Relaxed surfaces of Zn3Te2As4In3 (P-4m2)

Miller indices refer to the conventional cell with roughly a = 4.3 Å, c = 17.9 Å. A slab's termination, or an adsorbate's site, needn't be the most stable one. Unless it was free, the lattice is the bulk crystal's, which may come from another functional.

A (001) slab (8 As, 6 In, 4 Te and 6 Zn atoms), relaxed in r2SCAN+rVV10 with the first 12 atoms held:
24
Lattice="4.2348 0 0 0 8.4696 0 0 0 30.748" pbc="T T F"
As 2.117 0 11.487
As 2.117 4.235 11.487
In 2.117 2.117 13.035
In 2.117 6.352 13.035
As 0 2.117 14.583
As 0 6.352 14.583
In 0 0 16.156
In 0 4.235 16.156
As 2.117 0 17.691
As 2.117 4.235 17.691
Zn 2.117 2.117 18.901
Zn 2.117 6.352 18.901
Zn 2.117 1.279 7.698
Zn 2.117 7.189 7.704
As 0 2.128 8.286
As 0 6.333 8.283
In 0 4.232 9.934
In 0 8.464 9.959
Te 0 2.119 20.365
Te 0 6.354 20.719
Zn 0 0.161 22.067
Zn 0 4.077 22.069
Te 2.117 0.725 23.626
Te 2.117 3.53 23.634

A (100) slab (12 As, 9 In, 6 Te and 9 Zn atoms), relaxed in r2SCAN+rVV10 with the first 12 atoms held:
36
Lattice="4.2348 0 0 0 18.0144 0 0 0 24.927" pbc="T T F"
Zn 2.117 3.142 11.405
As 0 4.352 11.405
In 2.117 9.007 11.405
As 0 10.555 11.405
Zn 2.117 14.873 11.405
Te 0 16.479 11.405
Zn 0 0 13.522
Te 2.117 1.535 13.522
In 0 5.887 13.522
As 2.117 7.459 13.522
In 0 12.128 13.522
As 2.117 13.662 13.522
As 0 10.715 6.858
Te 0 16.538 6.934
As 0 4.306 7.095
Zn 2.117 3.382 7.574
In 2.117 9.412 7.602
Zn 2.117 15.298 7.753
In 0 5.831 9.216
In 0 12.029 9.167
Zn 0 17.89 9.156
Te 2.117 1.455 9.338
As 2.117 7.428 9.284
As 2.117 13.567 9.375
As 0 4.311 15.624
As 0 10.487 15.6
Te 0 16.458 15.616
In 2.117 8.919 15.746
Zn 2.117 14.799 15.708
Zn 2.117 3.07 15.757
Zn 0 0.425 17.248
In 0 6.305 17.264
In 0 12.459 17.308
As 2.117 13.781 17.933
Te 2.117 1.659 18
As 2.117 7.617 18.043

A (101) slab (12 As, 9 In, 6 Te and 9 Zn atoms), relaxed in r2SCAN+rVV10 with the first 12 atoms held:
36
Lattice="4.2348 0 0 0 18.5054 0 0 0 25.7193" pbc="T T F"
In 0 3.792 11.297
Zn 2.117 13.024 11.292
As 2.117 5.323 11.657
Te 0 14.588 11.66
Zn 2.117 0.636 12.73
In 0 9.868 12.726
As 0 1.814 13.007
As 2.117 11.362 13.077
In 2.117 6.345 14.073
Zn 0 15.598 14.073
As 0 7.852 14.427
Te 2.117 17.093 14.424
As 2.117 6.61 7.255
Te 0 15.821 7.316
In 0 5.167 7.707
Zn 2.117 14.464 7.795
As 0 2.817 8.781
As 2.117 12.342 8.891
Zn 2.117 1.757 9.053
In 0 10.92 9.067
In 2.117 7.223 9.827
Zn 0 16.519 9.854
As 0 8.703 10.342
Te 2.117 18.013 10.326
In 0 2.805 15.424
Zn 2.117 12.09 15.395
As 2.117 4.332 15.801
Te 0 13.625 15.803
As 0 0.63 16.85
As 2.117 10.239 16.917
In 0 8.732 16.991
Zn 2.117 17.984 17.016
In 2.117 5.864 17.899
Zn 0 15.158 17.865
As 0 6.939 18.94
Te 2.117 16.148 18.901

A (116) slab (20 As, 15 In, 10 Te and 15 Zn atoms), relaxed in r2SCAN+rVV10:
60
Lattice="5.9889 0 0 0 25.4425 0 0 0 23.0351" pbc="T T F"
As 4.381 6.362 6.929
Te 4.389 19.108 6.944
As 4.339 10.602 7.009
Te 4.423 23.389 7.009
As 4.623 1.98 7.07
As 4.578 14.853 7.432
In 5.682 4.244 7.676
In 5.667 8.481 7.708
Zn 5.615 21.244 7.711
In 5.745 12.589 7.843
Zn 5.554 16.991 7.756
Zn 5.809 25.437 7.774
Zn 3.089 19.114 9.223
In 3.168 2.022 9.259
In 3.156 6.378 9.285
Zn 3.088 14.723 9.321
As 1.646 25.334 9.311
As 1.665 4.212 9.378
As 1.614 8.509 9.423
In 3.143 10.664 9.403
Te 1.58 16.942 9.385
Te 1.585 21.264 9.36
Zn 3.192 23.414 9.353
As 1.612 12.804 9.627
Te 4.535 19.139 11.442
As 4.546 23.279 11.394
In 0.125 25.397 11.432
As 4.584 2.12 11.52
In 0.136 4.263 11.518
As 4.584 6.405 11.515
Zn 0.066 12.613 11.51
Zn 0.055 16.984 11.518
Zn 0.066 21.355 11.525
In 0.125 8.572 11.603
As 4.546 10.689 11.641
Te 4.535 14.829 11.593
As 1.612 21.165 13.408
As 1.614 0.017 13.612
Te 1.58 17.026 13.65
In 3.143 23.304 13.632
In 3.156 2.148 13.75
As 1.665 4.314 13.657
As 1.646 8.635 13.724
Zn 3.192 10.554 13.682
Te 1.585 12.704 13.675
Zn 3.088 19.245 13.714
In 3.168 6.503 13.776
Zn 3.089 14.854 13.812
In 5.745 21.379 15.192
In 5.667 0.045 15.327
Zn 5.809 8.532 15.261
Zn 5.615 12.725 15.324
Zn 5.554 16.977 15.279
In 5.682 4.282 15.359
As 4.578 19.115 15.603
As 4.623 6.546 15.966
Te 4.423 10.579 16.026
As 4.339 23.366 16.026
As 4.381 2.164 16.106
Te 4.389 14.86 16.091

A (201) slab (20 As, 15 In, 10 Te and 15 Zn atoms), relaxed in r2SCAN+rVV10 with the first 22 atoms held:
60
Lattice="4.2348 0 0 0 36.2768 0 0 0 24.6754" pbc="T T F"
Te 0 16.119 10.509
Zn 0 35.782 10.689
Te 2.117 1.031 10.868
Zn 2.117 20.764 11.055
As 0 21.966 11.197
In 0 5.352 11.376
As 2.117 6.914 11.559
In 2.117 26.59 11.74
As 0 28.127 11.921
In 0 11.551 12.104
As 2.117 13.075 12.284
Zn 2.117 32.415 12.425
Te 0 34.01 12.612
Zn 0 17.397 12.792
Te 2.117 18.922 12.971
Zn 2.117 2.379 13.158
As 0 3.581 13.3
In 0 23.243 13.479
As 2.117 24.805 13.662
In 2.117 8.204 13.843
As 0 9.742 14.024
In 0 29.442 14.207
As 2.117 7.737 7.048
As 0 29.021 7.385
In 0 6.362 7.652
As 2.117 13.734 7.915
In 2.117 27.68 7.919
Te 0 34.734 8.268
In 0 12.341 8.391
Te 2.117 19.651 8.621
Zn 2.117 33.377 8.87
As 0 4.135 8.97
Zn 0 18.307 9.166
Zn 2.117 3.112 9.333
As 2.117 25.423 9.271
In 2.117 8.648 9.538
In 0 24.009 9.717
As 0 10.179 9.849
In 0 29.927 9.925
As 2.117 31.428 10.22
Zn 2.117 14.452 10.254
As 2.117 30.954 14.322
Zn 2.117 13.96 14.579
Te 0 15.631 14.706
Te 2.117 0.446 14.993
Zn 0 35.128 15.019
As 0 21.241 15.138
Zn 2.117 20.113 15.449
In 0 5.086 15.513
In 2.117 26.66 15.522
As 2.117 6.616 15.924
In 0 11.509 15.94
Zn 2.117 32.443 16.16
As 0 27.865 16.381
Zn 0 17.356 16.593
As 2.117 12.756 16.715
Zn 2.117 2.203 16.904
Te 0 33.586 17.113
As 0 3.119 17.287
Te 2.117 18.485 17.506

A (213) slab (24 As, 18 In, 12 Te and 18 Zn atoms), relaxed in r2SCAN+rVV10 with the first 24 atoms held:
72
Lattice="9.4693 0 0 -1.8939 18.8891 0 0 0 23.9099" pbc="T T F"
Te 5.682 0.529 10.838
Te 8.522 3.743 10.818
As 4.735 9.962 10.842
As 7.575 13.199 10.814
As 0.947 16.448 10.782
As 1.894 6.714 10.874
Zn 6.628 5.56 11.238
In 5.682 14.984 11.244
Zn 3.788 2.279 11.279
In 0 8.462 11.315
In 2.841 11.723 11.279
Zn -0.947 17.886 11.321
Te 1.894 1.099 12.644
Te 4.735 4.313 12.624
As 0.947 10.532 12.648
As 3.788 13.769 12.62
As 6.628 17.017 12.588
As 7.575 7.283 12.68
Zn 2.841 6.129 13.044
Zn 0 2.848 13.086
In 5.682 9.032 13.121
In -0.947 12.293 13.086
In 1.894 15.554 13.05
Zn 4.735 18.456 13.128
As 3.56 9.413 7.046
As -0.525 15.634 7.015
Te 7.314 3.162 7.072
As -0.259 5.07 7.116
As 5.207 11.288 7.054
Te 1.381 17.526 7.089
In 7.833 6.993 8.126
In 1.397 10.362 8.081
In 4.103 13.4 8.118
Zn 7.004 16.55 8.091
Zn 2.197 0.681 8.19
Zn 5.234 4.169 8.225
Te 2.941 3.081 8.873
As -0.879 9.386 8.94
As 4.811 15.802 8.861
Te 9.348 0.033 9.087
As 1.776 12.722 9.077
As 5.588 6.308 9.165
Zn 7.481 1.852 9.409
Zn 0.867 4.998 9.368
In 3.655 8.057 9.416
In 6.567 11.141 9.382
In -0.109 14.551 9.393
Zn 2.815 17.229 9.437
As 2.69 17.748 14.319
Te 7.488 1.761 14.44
Te 0.817 5.005 14.388
As 3.64 7.981 14.4
As 6.482 11.239 14.414
As -0.153 14.453 14.399
Zn 5.567 3.54 15.03
Zn 8.344 6.841 14.957
In 1.804 9.732 15.041
In 4.628 13.053 15.027
In 7.454 16.312 14.999
Zn 2.631 0.223 15.098
Zn 2.296 3.639 15.783
Zn 4.955 6.794 15.842
In 4.106 16.407 15.846
Zn 9.078 0.516 15.901
In 1.268 13.11 15.941
In 7.927 9.914 15.972
Te 3.964 2.102 16.622
Te 6.765 5.345 16.603
As 0.152 8.27 16.608
As 5.828 14.819 16.647
As 3.039 11.551 16.652
As -0.731 17.926 16.655

A (112) slab (32 As, 24 In, 16 Te and 24 Zn atoms), relaxed in r2SCAN+rVV10:
96
Lattice="11.9778 0 0 0 18.9838 0 0 0 25.8018" pbc="T T F"
As 11.132 4.548 7.161
As 10.935 14.047 7.154
As 0.92 6.213 7.742
As 7.248 6.47 7.817
Te 7.309 15.985 7.829
Te 0.951 15.68 7.86
In 8.921 8.256 8.134
Zn 8.926 17.762 8.25
Zn 11.831 2.719 8.492
In 11.695 12.034 8.543
Te 4.335 18.935 8.728
As 4.278 9.44 8.759
In 9.158 4.869 8.935
Zn 9.193 14.395 8.924
Te 10.718 0.252 9.078
Zn 6.144 1.568 9.193
As 10.678 9.68 9.231
In 6.004 11.158 9.302
In 2.475 4.903 9.382
Zn 2.4 14.353 9.561
Zn 5.936 17.122 9.835
In 5.934 7.631 9.878
In 0.107 7.432 9.97
Zn 0.011 17.005 9.983
As 1.563 2.628 10.138
As 7.805 2.888 10.107
As 7.782 12.687 10.175
As 1.505 12.32 10.338
Zn 3.139 0.912 10.92
As 4.498 5.659 10.863
Te 4.484 15.164 10.868
In 3.105 10.334 11.004
As 10.459 5.704 11.081
Te 10.462 15.202 11.111
Zn 9.137 1.102 11.161
In 9.064 10.592 11.236
Te 7.49 18.077 11.792
In 6.063 3.765 11.908
As 1.498 8.48 11.924
As 7.461 8.593 11.854
Zn 6.088 13.254 11.941
Te 1.522 17.998 11.865
In 0.001 3.712 11.99
Zn 0.004 13.185 12.072
As 4.566 1.769 12.678
As 4.576 11.545 12.803
Zn 2.969 16.061 12.847
In 3.011 6.562 12.864
In 9 6.754 12.937
As 10.565 1.771 12.999
Zn 8.958 16.239 12.955
As 10.555 11.547 13.124
Zn 5.993 0.131 13.73
In 5.99 9.603 13.812
Zn 0.099 0.062 13.861
As 1.472 4.723 13.948
As 7.487 4.836 13.878
In 0.075 9.551 13.894
Te 7.511 14.301 13.937
Te 1.501 14.223 14.01
In 3.075 2.724 14.565
Zn 3.148 12.213 14.641
As 4.47 7.612 14.721
Te 4.473 17.098 14.691
In 9.094 2.982 14.798
As 10.487 7.657 14.939
Zn 9.128 12.403 14.882
Te 10.473 17.136 14.934
As 7.494 0.995 15.464
As 1.793 0.629 15.627
As 1.817 10.428 15.694
As 7.552 10.688 15.663
In 6.096 5.884 15.832
Zn 6 15.294 15.819
In 11.923 5.685 15.923
Zn 11.925 15.178 15.966
Zn 8.389 17.947 16.241
In 8.464 8.413 16.42
In 0.015 2.158 16.499
As 4.689 3.636 16.571
Zn 0.155 11.748 16.608
Te 4.729 13.064 16.724
In 3.169 8.446 16.867
Zn 3.204 17.905 16.878
As 10.267 3.876 17.043
Te 10.324 13.364 17.073
In 5.706 1.281 17.259
Zn 5.842 10.596 17.309
Zn 2.937 14.537 17.552
In 2.932 5.06 17.668
Te 6.94 16.62 17.941
As 1.259 6.846 17.985
Te 1.32 16.315 17.973
As 6.908 7.102 18.06
As 5.143 8.768 18.641
As 4.946 18.252 18.647

A (100) slab (24 As, 18 In, 12 Te and 18 Zn atoms), relaxed in r2SCAN+rVV10:
72
Lattice="4.2348 0 0 0 36.0287 0 0 0 27.0444" pbc="T T F"
Te 2.117 1.636 6.749
As 2.117 7.651 6.751
As 2.117 13.772 7.018
Zn 0 0.463 7.524
In 0 6.338 7.538
In 0 12.47 7.669
Zn 2.117 3.106 8.98
As 0 28.576 8.978
As 0 4.318 9.148
In 2.117 8.934 9.052
Te 0 34.398 9.07
Zn 2.117 14.87 9.212
Te 0 16.487 9.243
As 0 10.475 9.341
As 0 22.2 9.347
Zn 2.117 21.293 9.847
In 2.117 27.296 9.796
Zn 2.117 33.147 9.882
Te 2.117 1.491 11.173
As 2.117 7.412 11.236
In 0 5.824 11.308
In 0 29.938 11.251
Zn 0 35.978 11.289
As 2.117 13.63 11.369
Zn 0 17.818 11.424
In 0 12.073 11.467
In 0 23.754 11.451
As 2.117 25.353 11.524
As 2.117 31.475 11.52
Te 2.117 19.395 11.63
Zn 2.117 3.056 13.318
As 0 4.271 13.404
In 2.117 8.902 13.378
Te 0 34.427 13.401
Zn 2.117 14.795 13.476
As 0 28.484 13.486
As 0 10.469 13.558
Te 0 16.413 13.644
As 0 22.285 13.64
Zn 2.117 32.81 13.568
Zn 2.117 21.071 13.726
In 2.117 26.916 13.667
Te 2.117 1.381 15.414
As 2.117 7.339 15.52
As 2.117 13.461 15.524
In 0 5.74 15.594
In 0 30.087 15.578
Zn 0 35.833 15.621
In 0 23.839 15.737
As 2.117 31.645 15.675
In 0 11.924 15.794
Zn 0 17.964 15.755
As 2.117 25.427 15.808
Te 2.117 19.506 15.871
Zn 2.117 3.279 17.197
In 2.117 9.282 17.249
Zn 2.117 15.132 17.163
As 0 4.186 17.697
As 0 28.489 17.703
Zn 2.117 32.885 17.832
Te 0 34.501 17.802
As 0 22.333 17.897
Te 0 16.384 17.975
In 2.117 26.949 17.992
As 0 10.562 18.066
Zn 2.117 21.12 18.064
In 0 30.485 19.376
Zn 0 18.477 19.52
In 0 24.352 19.507
As 2.117 31.787 20.026
Te 2.117 19.65 20.296
As 2.117 25.665 20.293
